Relaxed structures from a DFT study of Br on S's site in free-standing monolayer GaS

They can include metastable forms and reference structures, such as a clean host or a free molecule. Learned potentials proposed many of the starting structures, and made any amorphous part.

A slab (BrGa72S71, charge -1), relaxed in rev-vdW-DF2:
144
Lattice="21.6599 0 0 -10.83 18.7581 0 0 0 21" pbc="T T F"
S 18.017 2.045 7.482
S -1.78 5.219 7.544
S -9.006 17.734 7.544
S 5.371 17.69 7.54
S 8.975 17.707 7.482
S 0.025 2.099 7.601
S 7.204 2.087 7.592
S 10.818 2.08 7.569
S 14.421 2.072 7.552
S 5.425 5.216 7.589
S 9.034 5.216 7.583
S 12.646 5.212 7.57
S 16.259 5.201 7.566
S -3.604 8.323 7.602
S 0.007 8.315 7.6
S 3.604 8.321 7.593
S 7.229 8.342 7.584
S 10.843 8.345 7.579
S 14.452 8.338 7.587
S -1.816 11.449 7.592
S 1.79 11.44 7.594
S -5.42 11.46 7.603
S 5.405 11.455 7.569
S 9.031 11.472 7.57
S 12.642 11.474 7.587
S -7.229 14.602 7.601
S -3.627 14.587 7.591
S -0.026 14.575 7.582
S 3.578 14.567 7.562
S 7.2 14.579 7.552
S 10.829 14.607 7.566
S -5.431 17.732 7.599
S -1.833 17.714 7.593
S 1.769 17.7 7.562
S 3.543 2.131 7.778
S 1.812 5.13 7.778
Ga 16.264 3.093 8.626
Ga 5.39 15.618 8.64
Ga 9.005 15.665 8.626
Ga 3.586 18.743 8.64
Ga 7.196 18.744 8.618
Ga 7.196 0.006 8.695
Ga 9.022 3.126 8.669
Ga 12.634 3.121 8.653
Ga 19.804 3.112 8.661
Ga 5.428 3.152 8.72
Ga -3.573 6.213 8.671
Ga -0.023 6.238 8.728
Ga 14.464 6.241 8.664
Ga 3.639 6.251 8.72
Ga 7.228 6.257 8.678
Ga 10.847 6.257 8.666
Ga -5.401 9.37 8.69
Ga -1.798 9.361 8.689
Ga 1.799 9.355 8.696
Ga 5.413 9.376 8.67
Ga 9.037 9.392 8.666
Ga 12.649 9.387 8.674
Ga -7.221 12.522 8.69
Ga -3.615 12.502 8.686
Ga -0.014 12.491 8.68
Ga 3.597 12.491 8.666
Ga 7.215 12.508 8.654
Ga 10.832 12.532 8.663
Ga -5.427 15.647 8.688
Ga -1.824 15.626 8.679
Ga 1.784 15.619 8.66
Ga -9.04 15.684 8.671
Ga -7.244 18.746 8.727
Ga 10.792 18.722 8.662
Ga -0.019 18.754 8.665
Ga 1.678 3.053 8.951
Ga 21.378 0.375 11.102
Ga 20.037 2.697 11.101
Ga 9.055 3.128 11.128
Ga 12.653 3.119 11.111
Ga 16.285 3.086 11.088
Ga -3.506 6.118 11.132
Ga 14.483 6.235 11.123
Ga 7.252 6.271 11.139
Ga 10.863 6.26 11.124
Ga -5.386 9.349 11.15
Ga -1.798 9.351 11.15
Ga 5.432 9.404 11.129
Ga 9.048 9.404 11.125
Ga 12.657 9.392 11.134
Ga -7.231 12.546 11.149
Ga -3.617 12.501 11.145
Ga -0.016 12.49 11.14
Ga 3.598 12.493 11.125
Ga 7.222 12.525 11.111
Ga 10.836 12.551 11.122
Ga -1.826 15.626 11.139
Ga 1.784 15.619 11.12
Ga 5.387 15.612 11.099
Ga -5.436 15.652 11.149
Ga 9.01 15.688 11.088
Ga -9.09 15.789 11.132
Ga 3.579 18.744 11.098
Ga 7.155 18.721 11.095
Ga -0.017 18.754 11.124
Ga 3.563 0.02 11.182
Ga 7.194 0.008 11.157
Ga 5.497 3.166 11.162
Ga -0.007 6.201 11.183
Ga 3.685 6.303 11.163
Ga 1.799 9.353 11.158
Ga 1.81 3.128 11.515
S 18.026 2.018 12.202
S 10.853 2.081 12.214
S 14.446 2.067 12.185
S -1.727 4.976 12.176
S 9.063 5.22 12.216
S 12.663 5.204 12.207
S 16.278 5.165 12.196
S -3.581 8.259 12.212
S 10.848 8.348 12.217
S 14.453 8.322 12.224
S 7.247 8.365 12.216
S -1.817 11.448 12.234
S -5.422 11.459 12.228
S 1.795 11.454 12.225
S 5.424 11.485 12.215
S 9.033 11.491 12.207
S 12.629 11.482 12.224
S -3.629 14.587 12.233
S -0.017 14.58 12.222
S 3.587 14.575 12.208
S 7.209 14.603 12.185
S 10.807 14.641 12.196
S -7.273 14.654 12.211
S -1.818 17.712 12.224
S 1.781 17.704 12.208
S 5.356 17.682 12.191
S 8.956 17.728 12.203
S -9.189 17.901 12.175
S 3.772 2.091 12.282
S 7.281 2.093 12.251
S 5.477 5.246 12.27
S 1.892 5.347 12.283
S -0.007 8.318 12.257
S 3.648 8.385 12.252
S -5.435 17.72 12.256
Br 0.586 2.42 13.518
